Relaxed surfaces of Hf2TcRh (P4/mmm)

Miller indices refer to the conventional cell with roughly a = 3.3 Å, c = 6.5 Å. A slab's termination, or an adsorbate's site, needn't be the most stable one. Unless it was free, the lattice is the bulk crystal's, which may come from another functional.

A (001) slab with Hf2Tc beyond the crystal's formula (Hf4RhTc2), relaxed in r2SCAN:
7
Lattice="3.26 0 0 0 3.26 0 0 0 24.6024" pbc="T T F"
Hf 0 0 7.564
Tc 1.63 1.63 9.019
Hf 0 0 10.668
Rh 1.63 1.63 12.301
Hf 0 0 13.935
Tc 1.63 1.63 15.584
Hf 0 0 17.039

A (001) slab with Hf2Rh3 beyond the crystal's formula (Hf4Rh4Tc), relaxed in r2SCAN:
9
Lattice="3.26 0 0 0 3.26 0 0 0 27.905" pbc="T T F"
Rh 1.63 1.63 7.819
Hf 0 0 9.085
Rh 1.63 1.63 10.746
Hf 0 0 12.379
Tc 1.63 1.63 13.952
Hf 0 0 15.526
Rh 1.63 1.63 17.159
Hf 0 0 18.82
Rh 1.63 1.63 20.086
